Relaxed surfaces of ZnPb3Ti4O12 (R3)

Miller indices refer to the conventional cell with roughly a = 5.5 Å, c = 27.7 Å. A slab's termination, or an adsorbate's site, needn't be the most stable one. Unless it was free, the lattice is the bulk crystal's, which may come from another functional.

A (10-14) slab (36 O, 9 Pb, 12 Ti and 3 Zn atoms), relaxed in r2SCAN with the first 24 atoms held:
60
Lattice="5.4703 0 0 0 11.2088 0 0 0 26.2504" pbc="T T F"
Zn 2.735 9.141 11.073
Pb 0 0.418 11.289
Pb 2.735 3.257 11.264
Pb 0 6.046 11.273
O 2.941 5.737 11.437
O 2.94 0.089 11.479
O 5.333 2.95 11.455
O 4.851 8.579 11.48
O 1.66 9.595 12.969
Ti 2.735 0.241 13.321
O 1.241 1.347 13.324
Ti 0 3.091 13.289
O 1.449 4.231 13.332
Ti 2.735 5.921 13.27
O 1.231 7.004 13.294
Ti 0 8.735 13.262
O 4.158 4.365 13.528
O 4.024 1.548 13.618
O 4.033 7.205 13.588
O 4.43 10.199 13.855
Zn 0 0.602 14.987
Pb 2.735 3.088 15.202
Pb 0 5.927 15.177
Pb 2.735 8.715 15.187
Pb 5.459 0.601 7.293
Pb 2.64 8.839 7.315
Pb 2.578 3.889 7.385
O 2.274 0.092 7.518
O 0.293 2.9 7.475
O 2.446 6.112 7.647
O 0.399 8.856 7.608
O 4.313 1.312 9.22
Ti 2.656 0.308 9.286
Ti 0.033 3.169 9.252
O 3.935 4.211 9.293
O 4.43 7.039 9.346
Ti 5.469 8.748 9.329
O 3.782 9.731 9.257
Ti 2.815 6.193 9.398
O 1.312 4.484 9.521
O 1.512 1.718 9.628
O 1.177 10.186 9.801
O 1.709 7.63 9.953
O 2.616 5.672 15.441
O 0.173 8.494 15.38
O 2.065 11.185 15.356
O 0.336 2.906 15.557
O 4.462 0.904 16.673
Ti 2.572 11.04 17.141
Ti 5.44 8.619 17.166
Ti 0.173 2.122 17.275
Ti 2.691 6.19 17.257
O 3.818 9.7 17.288
O 4.312 7.031 17.358
O 1.435 7.438 17.498
O 1.115 10.097 17.626
O 1.936 1.573 17.847
O 2.29 4.712 18.156
Zn 2.988 3.059 18.481
O 4.832 2.974 18.551

A (10-11) slab (36 O, 9 Pb, 12 Ti and 3 Zn atoms), relaxed in r2SCAN with the first 24 atoms held:
60
Lattice="5.4703 0 0 -2.7352 9.3931 0 0 0 28.6171" pbc="T T F"
O 3.976 2.885 11.927
O 0.206 7.662 12.04
Pb 2.735 8.011 12.02
O 1.289 2.945 12.278
Ti 2.735 4.484 12.621
Zn 2.735 1.514 13.128
O -1.286 5.503 13.136
O 4.851 0.835 13.264
O 1.423 5.543 13.37
Ti 0 7.065 13.783
O -1.504 8.04 14.256
O 2.94 3.306 14.396
Pb 0 3.685 14.36
O 1.298 8.1 14.608
Ti 0 0.233 14.948
O 1.66 1.138 15.041
Pb 2.735 6.276 15.52
O -0.137 5.918 15.566
O 4.43 1.318 16.098
Ti 2.735 2.677 16.133
O 1.241 3.681 16.597
O 2.941 8.459 16.71
Pb 0 8.807 16.69
O 4.024 3.741 16.948
O -0.214 2.078 7.348
Pb -0.201 7.737 7.349
O 3.08 7.176 7.401
Ti 0.055 3.631 8.199
O 1.555 4.652 8.202
O -1.291 4.807 8.527
O 1.979 0.074 8.747
Zn 0.14 0.779 8.742
Ti 2.708 6.282 8.849
O 1.062 7.249 9.345
Pb 2.79 2.998 9.663
O 0.304 2.684 9.84
O -1.544 7.251 9.978
Ti -0.005 8.815 10.33
O 4.425 0.371 10.351
O 2.576 4.986 10.83
Pb -0.072 5.553 10.83
O 1.703 0.523 11.468
Ti 0.002 1.874 11.603
Ti 0.128 5.306 17.36
Zn -0.027 2.257 17.554
O 2.044 1.573 17.747
O 1.607 6.276 17.699
O -1.085 6.435 18.234
Ti 2.756 7.901 18.672
O 0.425 4.296 19.104
O 1.113 8.775 19.078
O 4.402 1.922 19.26
Pb 2.898 4.654 19.34
Ti 2.653 1.022 19.38
O -1.413 8.967 19.399
O 2.47 6.758 20.119
Pb 0.099 7.019 20.29
Ti 0.09 2.941 20.356
O 1.817 2.078 20.562
O -0.745 3.722 21.562

A (01-12) slab (72 O, 18 Pb, 24 Ti and 6 Zn atoms), relaxed in r2SCAN with the first 52 atoms held:
120
Lattice="9.7833 0 0 0 10.9406 0 0 0 28.1612" pbc="T T F"
O 3.552 2.529 11.844
O 1.132 4.021 11.775
O 8.383 5.265 11.834
O 3.552 8 11.844
O 1.132 9.491 11.775
O 8.383 10.735 11.834
Pb 3.868 0 11.992
O 1.055 1.312 12
Pb 8.733 2.735 11.983
Pb 3.868 5.47 11.992
O 1.055 6.782 12
Pb 8.733 8.205 11.983
O 5.823 3.776 12.381
O 5.823 9.246 12.381
Ti 7.001 0 13.061
Ti 2.195 2.735 13.09
Ti 7.001 5.47 13.061
Ti 2.195 8.205 13.09
O 7.662 1.495 13.947
O 7.662 6.965 13.947
O 2.826 4.239 13.971
O 2.826 9.709 13.971
O 5.222 0.619 14.144
O 0.336 2.872 14.109
O 5.222 6.089 14.144
O 0.336 8.343 14.109
Pb 0.673 0 14.239
Pb 0.673 5.47 14.239
O 2.711 1.437 14.309
Zn 5.884 2.735 14.348
O 7.547 4.181 14.284
O 2.711 6.908 14.309
Zn 5.884 8.205 14.348
O 7.547 9.651 14.284
Ti 3.89 0 15.336
Ti 8.736 2.735 15.321
Ti 3.89 5.47 15.336
Ti 8.736 8.205 15.321
O 4.64 3.811 15.85
O 4.64 9.281 15.85
O 9.386 1.286 16.259
O 6.853 2.53 16.318
O 2.022 5.264 16.327
O 9.386 6.756 16.259
O 6.853 8 16.318
O 2.022 10.735 16.327
Pb 7.204 0 16.467
Pb 2.338 2.735 16.476
O 9.309 4.047 16.484
Pb 7.204 5.47 16.467
Pb 2.338 8.205 16.476
O 9.309 9.517 16.484
Pb 5.715 2.014 6.778
Pb 5.816 6.384 6.771
O 8.64 3.128 7.122
O 8.74 8.519 7.139
O 5.132 4.243 7.175
Pb 0.151 4.976 7.294
Pb 0.094 10.461 7.277
O 2.271 9.689 7.442
O 2.215 4.05 7.498
O 4.144 1.104 8.003
O 4.006 6.568 8.092
Ti 3.687 4.766 8.254
O 7.128 1.162 8.412
O 7.202 6.514 8.484
Ti 3.362 10.547 8.567
Ti 8.272 2.613 8.782
Ti 8.303 8.059 8.78
O 9.349 4.368 9.417
Pb 2.234 7.83 9.43
O 9.311 9.871 9.403
O 4.34 9.357 9.645
O 9.472 1.585 9.707
O 9.549 7.071 9.677
O 2.103 0.188 9.774
Pb 1.945 2.669 9.754
O 4.299 3.831 9.77
O 2.137 5.524 9.762
O 6.893 3.43 9.907
O 6.899 8.912 9.876
Zn 7.257 10.869 9.923
Zn 7.356 5.351 10.016
Ti 0.591 5.469 10.744
Ti 0.493 10.877 10.806
Ti 5.396 2.808 10.925
Ti 5.405 8.295 10.911
O 6.017 1.039 11.291
O 6.016 6.558 11.298
O 4.425 1.016 16.862
O 4.417 6.464 16.904
Ti 5.536 2.684 17.641
Ti 0.552 5.285 17.603
Ti 0.647 0.01 17.708
Ti 5.537 8.082 17.661
O 3.716 8.673 18.405
Zn 4.206 10.686 18.444
O 3.733 3.232 18.487
O 6.004 4.384 18.481
O 8.595 5.671 18.526
O 1.256 6.979 18.512
O 6.024 9.785 18.463
O 8.659 -0.001 18.598
O 1.358 1.46 18.562
Zn 4.072 5.192 18.56
Pb 8.993 8.359 18.658
O 1.08 4.168 18.818
O 1.211 9.561 18.812
O 6.252 1.695 18.917
O 6.244 7.124 18.982
Ti 2.504 7.836 19.498
Ti 7.064 0.09 19.568
Ti 7.127 5.46 19.566
Ti 2.73 2.077 19.713
O 3.433 6.445 19.893
O 3.636 0.596 19.998
Pb 9.57 2.977 20.281
O 7.718 4.819 21.002
O 1.814 2.645 21.098
O 7.325 10.702 21.15

A (11-20) slab (48 O, 12 Pb, 16 Ti and 4 Zn atoms), relaxed in r2SCAN with the first 32 atoms held:
80
Lattice="9.4748 0 0 3.1583 9.2594 0 0 0 26.0689" pbc="T T F"
O 4.717 0.035 10.97
O 1.594 4.659 11.452
Zn 9.475 0.728 11.589
Ti 6.317 1.369 11.589
Pb 3.158 2.661 11.589
Ti 9.475 3.741 11.589
Pb 6.317 5.02 11.589
Ti 3.158 6.09 11.589
Pb 9.475 7.318 11.589
Ti 6.317 8.419 11.589
O 7.924 2.281 11.794
O 4.776 6.971 11.795
O 0.953 2.281 12.829
O 7.265 6.971 12.82
O 5.335 2.281 12.878
O 11.646 6.971 12.887
O 3.821 4.659 13.012
O 8.797 4.659 13.038
O 2.915 0.035 13.249
O 6.58 0.035 13.283
O 9.455 0.035 13.705
O 6.332 4.659 14.187
Zn 4.737 0.728 14.324
Ti 1.579 1.369 14.324
Pb 7.896 2.661 14.324
Ti 4.737 3.741 14.324
Pb 11.054 5.02 14.324
Ti 7.896 6.09 14.324
Pb 4.737 7.318 14.324
Ti 11.054 8.419 14.324
O 3.186 2.281 14.529
O 9.513 6.971 14.53
O 7.398 7.459 7.63
O 0.953 2.701 7.73
O 3.972 3.491 7.656
Pb 2.075 4.54 7.859
O 6.535 0.262 8.171
Zn 4.669 0.017 8.317
O 2.917 0.686 8.354
O 6.596 4.783 8.39
O 12.572 9.208 8.377
Ti 1.295 1.208 8.789
Pb 8.104 2.738 8.752
Ti 7.862 6.303 8.817
Ti 5.12 3.822 8.954
O 9.648 6.977 9.028
Pb 4.661 7.398 8.957
Ti 10.846 8.488 9.025
O 5.767 2.429 10.048
O 4.133 4.76 10.148
O 2.645 7.012 10.077
O 10.031 2.201 10.25
O 8.581 4.548 10.17
O 6.875 6.966 10.209
O 4.908 9.206 10.618
O 7.598 0.014 10.696
O 5.839 2.415 15.453
O 10.213 2.291 15.645
O 2.479 7.003 15.601
O 8.439 4.673 15.74
O 6.777 6.97 15.65
O 7.681 0.189 15.852
O 4.066 4.439 15.895
O 4.943 9.189 16.162
O 4.825 0.266 16.301
Zn 9.385 0.73 16.58
Ti 6.616 8.422 16.758
Ti 6.32 1.55 16.941
Pb 3.025 2.759 17.029
Ti 9.043 3.956 17.244
O 10.881 4.549 17.252
Ti 2.169 6.328 17.333
O 8.167 2.224 17.4
Pb 5.615 5.174 17.604
O 5.375 2.49 18.055
O 3.713 6.175 18.189
O 10.434 7.297 18.207
O 6.861 7.753 18.351
O 8.35 4.928 18.534
Pb 8.702 6.902 19.484
